Relaxed point defects in KAlSe2 (I4/mcm)

Each is one defect in a periodic cell, named by the atoms that it adds and removes. Nearby atoms may have rearranged, and its site needn't be the most stable one. Unless it was free, the lattice is the bulk crystal's, which may come from another functional.

One K vacancy (Al32K31Se64, charge -1), relaxed in r2SCAN:
127
Lattice="0 16.1518 0 -16.1518 0 0 -8.0759 8.0759 12.8518" pbc="T T T"
Se -13.31 1.325 0.02
Se -1.321 2.848 0.02
Se -2.774 6.801 0.001
Se -13.379 9.351 0.001
Se -14.832 13.306 0.016
Se -2.842 14.828 0.02
Al -16.15 4.068 1.608
K -12.101 4.055 1.606
Al -8.074 4.051 1.605
K -4.052 4.052 1.606
K -16.151 8.075 1.609
Al -12.103 8.078 1.608
K -8.075 8.075 1.605
Al -4.051 8.074 1.608
Al -16.153 12.086 1.607
K -12.104 12.104 1.606
Al -8.078 12.103 1.605
K -4.055 12.1 1.607
Al -12.085 16.153 1.606
K -8.075 16.151 1.604
Al -4.068 16.151 1.606
Se -14.828 2.841 3.194
Se -6.801 2.774 3.213
Se -17.43 5.348 3.22
Se -9.347 5.326 3.22
Se -13.373 6.807 3.222
Se -5.327 6.805 3.224
Se -10.825 9.347 3.221
Se -2.779 9.345 3.218
Se -14.874 10.805 3.22
Se -6.806 10.826 3.22
Se -17.476 13.311 3.193
Se -9.352 13.379 3.213
Se -13.306 14.832 3.197
Se -5.349 14.875 3.22
Se -10.804 17.43 3.217
Se -2.846 17.473 3.193
K -16.152 16.152 4.168
K -12.102 4.035 4.82
Al -8.071 4.045 4.827
K -4.034 4.046 4.82
Al -16.124 4.068 4.8
K -16.153 8.078 4.824
Al -12.101 8.076 4.835
Al -4.05 8.078 4.835
Al -16.181 12.084 4.8
K -12.116 12.104 4.82
Al -8.083 12.107 4.827
K -4.047 12.115 4.82
Al -12.083 16.128 4.803
K -8.078 16.154 4.821
Al -4.069 16.178 4.803
K -8.077 8.077 4.899
Se -14.864 5.332 6.433
Se -6.802 5.317 6.444
Se -18.92 6.8 6.435
Se -13.384 9.352 6.435
Se -17.439 10.82 6.436
Se -9.351 10.835 6.448
Se -14.89 13.375 6.382
Se -6.804 13.385 6.428
Se -18.933 14.887 6.387
Se -10.819 14.864 6.433
Se -13.371 17.418 6.388
Se -5.333 17.441 6.433
Se -17.413 18.93 6.386
Se -9.349 18.919 6.432
Se -10.83 6.804 6.452
Se -5.322 9.349 6.451
K -16.151 16.151 7.801
K -16.15 8.075 8.032
K -20.199 12.123 8.031
Al -16.147 12.114 8.01
K -12.121 12.109 8.032
Al -20.193 16.15 8.013
Al -12.113 16.154 8.013
K -8.075 16.151 8.032
K -20.186 20.197 8.032
Al -16.156 20.191 8.011
K -12.108 20.184 8.032
Al -20.19 8.072 8.054
Al -12.115 8.08 8.055
Al -8.073 12.117 8.052
Al -8.078 20.188 8.052
K -8.075 8.076 8.265
Se -13.408 6.788 9.632
Se -18.896 9.364 9.628
Se -14.876 10.845 9.63
Se -17.424 13.398 9.614
Se -9.364 13.41 9.632
Se -21.461 14.88 9.637
Se -13.393 14.878 9.62
Se -18.912 17.427 9.617
Se -10.843 17.424 9.633
Se -14.88 18.907 9.614
Se -6.788 18.895 9.632
Se -17.428 21.46 9.63
Se -21.45 6.815 9.682
Se -10.854 9.338 9.679
Se -6.81 10.858 9.677
Se -9.342 21.447 9.677
K -16.153 8.078 11.242
K -20.19 12.124 11.245
Al -16.153 12.126 11.229
K -12.122 12.11 11.245
Al -12.121 16.146 11.237
Al -20.182 16.159 11.238
K -16.155 16.154 11.164
K -8.078 16.154 11.245
K -20.179 20.192 11.246
Al -16.153 20.177 11.23
K -12.111 20.178 11.246
Al -12.144 8.048 11.265
Al -20.16 8.106 11.265
Al -8.101 12.145 11.262
Al -8.052 20.158 11.262
K -8.077 8.078 11.899
Se -13.423 9.354 12.845
Se -17.421 10.856 12.846
Se -22.95 13.424 12.845
Se -14.881 13.403 12.841
Se -18.902 14.882 12.845
Se -13.402 17.422 12.845
Se -17.424 18.901 12.844
Se -9.354 18.88 12.848
Se -14.883 21.449 12.843
Se -18.88 22.95 12.845
